Relaxed surfaces of SBF (P-3m1)

Miller indices refer to the conventional cell with roughly a = 3.1 Å, c = 10.2 Å. A slab's termination, or an adsorbate's site, needn't be the most stable one. Unless it was free, the lattice is the bulk crystal's, which may come from another functional.

A (0001) slab (4 B, 4 F and 4 S atoms), relaxed in r2SCAN+rVV10:
12
Lattice="3.0805 0 0 -1.5402 2.6678 0 0 0 30.3056" pbc="T T F"
S 0 1.779 6.8
B 1.54 0.889 7.643
F 1.54 0.889 8.972
F 0 1.779 11.252
B 0 1.779 12.581
S 1.54 0.889 13.424
S 0 1.779 16.882
B 1.54 0.889 17.725
F 1.54 0.889 19.053
F 0 1.779 21.334
B 0 1.779 22.662
S 1.54 0.889 23.506

A (0001) slab (4 B, 4 F and 4 S atoms), relaxed in r2SCAN+rVV10:
12
Lattice="3.0805 0 0 -1.5402 2.6678 0 0 0 31.4828" pbc="T T F"
F 0 1.779 6.79
B 0 1.779 8.118
S 1.54 0.889 8.961
S 0 1.779 12.429
B 1.54 0.889 13.272
F 1.54 0.889 14.6
F 0 1.779 16.883
B 0 1.779 18.211
S 1.54 0.889 19.053
S 0 1.779 22.522
B 1.54 0.889 23.365
F 1.54 0.889 24.693
